Relaxed structures from a DFT study of the reaction SiH2Cl2(g) → SiH2Cl* + Cl* (dissociative adsorption; SiH2Cl goes to the Sn atom and Cl to the Si atom) at the two atoms of one dimer (bare Si and bare Sn) on otherwise H-covered Si(001)-2×1

They can include metastable forms and reference structures, such as a clean host or a free molecule. Learned potentials proposed many of the starting structures, and made any amorphous part.

A slab (Cl2H48Si112Sn), relaxed in r2SCAN+rVV10 with the first 64 atoms held:
163
Lattice="15.3748 0 0 0 15.3748 0 0 0 27.5" pbc="T T F"
H 1.922 0.789 6
H 5.766 0.789 6
H 9.609 0.789 6
H 13.453 0.789 6
H 1.922 3.055 6
H 5.766 3.055 6
H 9.609 3.055 6
H 13.453 3.055 6
H 1.922 4.633 6
H 5.766 4.633 6
H 9.609 4.633 6
H 13.453 4.633 6
H 1.922 6.899 6
H 5.766 6.899 6
H 9.609 6.899 6
H 13.453 6.899 6
H 1.922 8.476 6
H 5.766 8.476 6
H 9.609 8.476 6
H 13.453 8.476 6
H 1.922 10.742 6
H 5.766 10.742 6
H 9.609 10.742 6
H 13.453 10.742 6
H 1.922 12.32 6
H 5.766 12.32 6
H 9.609 12.32 6
H 13.453 12.32 6
H 1.922 14.586 6
H 5.766 14.586 6
H 9.609 14.586 6
H 13.453 14.586 6
Si 1.922 1.922 6.968
Si 5.766 1.922 6.968
Si 9.609 1.922 6.968
Si 13.453 1.922 6.968
Si 1.922 5.766 6.968
Si 5.766 5.766 6.968
Si 9.609 5.766 6.968
Si 13.453 5.766 6.968
Si 1.922 9.609 6.968
Si 5.766 9.609 6.968
Si 9.609 9.609 6.968
Si 13.453 9.609 6.968
Si 1.922 13.453 6.968
Si 5.766 13.453 6.968
Si 9.609 13.453 6.968
Si 13.453 13.453 6.968
Si 0 1.922 8.327
Si 3.844 1.922 8.327
Si 7.687 1.922 8.327
Si 11.531 1.922 8.327
Si 0 5.766 8.327
Si 3.844 5.766 8.327
Si 7.687 5.766 8.327
Si 11.531 5.766 8.327
Si 0 9.609 8.327
Si 3.844 9.609 8.327
Si 7.687 9.609 8.327
Si 11.531 9.609 8.327
Si 0 13.453 8.327
Si 3.844 13.453 8.327
Si 7.687 13.453 8.327
Si 11.531 13.453 8.327
Si 3.875 0 9.683
Si 7.65 0 9.681
Si 11.564 0.001 9.683
Si 15.344 0 9.682
Si 3.873 3.842 9.68
Si 7.653 3.843 9.683
Si 11.56 3.844 9.685
Si 15.347 3.84 9.678
Si 3.878 7.688 9.685
Si 7.661 7.688 9.693
Si 11.564 7.688 9.687
Si 15.343 7.688 9.688
Si 3.874 11.532 9.682
Si 7.653 11.53 9.686
Si 11.559 11.529 9.687
Si 15.348 11.533 9.68
Si 9.605 0.002 10.949
Si 1.922 -0.001 10.959
Si 1.922 3.841 10.957
Si 9.604 3.847 10.963
Si 1.924 7.689 10.962
Si 9.618 7.69 10.976
Si 1.924 11.529 10.961
Si 9.604 11.524 10.969
Si 5.763 -0.001 11.125
Si 13.456 0.001 11.121
Si 5.759 3.838 11.118
Si 13.46 3.832 11.112
Si 5.767 7.691 11.131
Si 13.45 7.687 11.131
Si 5.759 11.535 11.122
Si 13.46 11.542 11.113
Si 1.921 1.921 12.275
Si 9.604 1.919 12.271
Si 1.923 5.763 12.272
Si 9.614 5.767 12.293
Si 1.929 9.609 12.281
Si 9.608 9.607 12.308
Si 1.922 13.452 12.275
Si 9.606 13.459 12.267
Si 5.76 1.92 12.525
Si 13.455 1.918 12.526
Si 13.476 5.746 12.51
Si 5.754 5.755 12.517
Si 5.754 9.621 12.53
Si 13.477 9.627 12.512
Si 5.761 13.454 12.526
Si 13.457 13.458 12.524
Si 11.461 5.641 13.746
Si 0.109 1.92 13.77
Si 3.732 1.92 13.769
Si 7.791 1.919 13.764
Si 11.419 1.895 13.758
Si 0.114 5.759 13.767
Si 3.731 5.762 13.769
Si 7.777 5.755 13.76
Si 0.115 9.613 13.77
Si 3.734 9.608 13.788
Si 7.771 9.626 13.786
Si 11.463 9.735 13.752
Si 0.11 13.452 13.768
Si 3.732 13.45 13.77
Si 7.795 13.457 13.759
Si 11.422 13.484 13.753
Si 8.4 0 14.987
Si 10.807 0 14.986
Si 0.718 3.841 14.991
Si 3.127 3.841 14.99
Si 8.4 3.837 14.988
Si 10.809 3.781 14.996
Si 0.703 7.684 14.986
Si 3.11 7.679 14.991
Si 8.169 7.682 15.047
Si 0.716 11.534 14.993
Si 3.124 11.534 14.999
Si 8.409 11.552 14.999
Si 10.816 11.601 14.995
Si 0.717 15.373 14.989
Si 3.126 15.373 14.989
Sn 10.799 7.685 15.141
H 3.662 0 16.382
H 11.352 0 16.376
H 0.179 3.844 16.383
H 3.666 3.843 16.383
H 7.865 3.838 16.383
H 11.354 3.804 16.384
H 0.166 7.681 16.377
H 3.617 7.655 16.392
H 0.174 11.533 16.383
H 3.654 11.549 16.394
H 7.896 11.589 16.397
H 11.365 11.585 16.382
H 0.181 15.372 16.382
H 7.861 15.372 16.379
H 6.066 6.495 17.108
Si 7.041 7.616 17.097
Cl 11.655 7.667 17.349
Cl 5.96 9.366 17.328
H 7.948 7.491 18.26

A slab (Cl2H48Si112Sn), relaxed in r2SCAN+rVV10 with the first 64 atoms held:
163
Lattice="15.3748 0 0 0 15.3748 0 0 0 27.5" pbc="T T F"
H 1.922 0.789 6
H 5.766 0.789 6
H 9.609 0.789 6
H 13.453 0.789 6
H 1.922 3.055 6
H 5.766 3.055 6
H 9.609 3.055 6
H 13.453 3.055 6
H 1.922 4.633 6
H 5.766 4.633 6
H 9.609 4.633 6
H 13.453 4.633 6
H 1.922 6.899 6
H 5.766 6.899 6
H 9.609 6.899 6
H 13.453 6.899 6
H 1.922 8.476 6
H 5.766 8.476 6
H 9.609 8.476 6
H 13.453 8.476 6
H 1.922 10.742 6
H 5.766 10.742 6
H 9.609 10.742 6
H 13.453 10.742 6
H 1.922 12.32 6
H 5.766 12.32 6
H 9.609 12.32 6
H 13.453 12.32 6
H 1.922 14.586 6
H 5.766 14.586 6
H 9.609 14.586 6
H 13.453 14.586 6
Si 1.922 1.922 6.968
Si 5.766 1.922 6.968
Si 9.609 1.922 6.968
Si 13.453 1.922 6.968
Si 1.922 5.766 6.968
Si 5.766 5.766 6.968
Si 9.609 5.766 6.968
Si 13.453 5.766 6.968
Si 1.922 9.609 6.968
Si 5.766 9.609 6.968
Si 9.609 9.609 6.968
Si 13.453 9.609 6.968
Si 1.922 13.453 6.968
Si 5.766 13.453 6.968
Si 9.609 13.453 6.968
Si 13.453 13.453 6.968
Si 0 1.922 8.327
Si 3.844 1.922 8.327
Si 7.687 1.922 8.327
Si 11.531 1.922 8.327
Si 0 5.766 8.327
Si 3.844 5.766 8.327
Si 7.687 5.766 8.327
Si 11.531 5.766 8.327
Si 0 9.609 8.327
Si 3.844 9.609 8.327
Si 7.687 9.609 8.327
Si 11.531 9.609 8.327
Si 0 13.453 8.327
Si 3.844 13.453 8.327
Si 7.687 13.453 8.327
Si 11.531 13.453 8.327
Si 3.877 0 9.684
Si 7.653 0 9.681
Si 11.567 0.001 9.681
Si 15.344 0 9.681
Si 3.874 3.842 9.681
Si 7.658 3.844 9.685
Si 11.564 3.844 9.686
Si 15.34 3.843 9.682
Si 3.874 7.688 9.682
Si 7.663 7.688 9.687
Si 11.569 7.689 9.686
Si 15.336 7.688 9.687
Si 3.872 11.532 9.682
Si 7.656 11.53 9.686
Si 11.557 11.527 9.69
Si 15.338 11.532 9.682
Si 9.609 0.001 10.948
Si 1.923 0.001 10.958
Si 1.921 3.843 10.956
Si 9.61 3.85 10.965
Si 1.92 7.688 10.957
Si 9.618 7.687 10.967
Si 1.918 11.533 10.956
Si 9.602 11.514 10.976
Si 5.766 0.002 11.125
Si 13.458 0.001 11.119
Si 5.764 3.838 11.117
Si 13.455 3.846 11.125
Si 5.767 7.689 11.117
Si 13.453 7.687 11.138
Si 5.762 11.538 11.118
Si 13.452 11.529 11.126
Si 1.922 1.923 12.274
Si 9.611 1.919 12.268
Si 1.921 5.765 12.272
Si 9.661 5.774 12.293
Si 1.916 9.611 12.272
Si 9.647 9.587 12.316
Si 1.921 13.453 12.274
Si 9.613 13.456 12.264
Si 5.768 1.924 12.528
Si 13.455 1.92 12.521
Si 5.756 5.763 12.507
Si 13.441 5.758 12.535
Si 5.752 9.614 12.513
Si 13.437 9.616 12.536
Si 5.766 13.454 12.526
Si 13.454 13.457 12.518
Si 7.787 5.741 13.735
Si 0.108 1.923 13.766
Si 3.736 1.922 13.766
Si 7.801 1.927 13.766
Si 11.425 1.908 13.757
Si 0.105 5.763 13.761
Si 3.736 5.76 13.764
Si 11.444 5.787 13.818
Si 0.1 9.611 13.761
Si 3.73 9.615 13.765
Si 7.765 9.637 13.775
Si 11.442 9.586 13.826
Si 0.106 13.456 13.765
Si 3.735 13.456 13.767
Si 7.801 13.461 13.757
Si 11.425 13.47 13.755
Si 8.617 7.683 14.722
Si 0.717 0.001 14.986
Si 3.125 0.002 14.987
Si 8.41 0.003 14.986
Si 10.818 0.001 14.981
Si 0.717 3.846 14.986
Si 3.126 3.843 14.988
Si 8.44 3.846 14.98
Si 10.848 3.831 14.964
Si 0.708 7.688 14.979
Si 3.116 7.685 14.968
Si 0.709 11.531 14.983
Si 3.116 11.536 14.984
Si 10.85 11.549 14.963
Si 8.444 11.552 14.977
Sn 11.111 7.684 15.664
H 0.183 0 16.38
H 3.662 0 16.38
H 11.356 0 16.374
H 0.184 3.845 16.381
H 3.666 3.848 16.381
H 11.357 3.808 16.368
H 7.887 3.871 16.367
H 0.188 7.687 16.379
H 3.643 7.682 16.368
H 5.791 9.805 16.388
H 0.18 11.532 16.38
H 3.648 11.534 16.382
H 7.9 11.563 16.366
H 11.354 11.575 16.37
H 7.871 15.372 16.378
Cl 6.868 7.218 17.009
Si 6.019 9.01 17.606
H 4.797 8.681 18.354
Cl 7.317 9.973 18.837
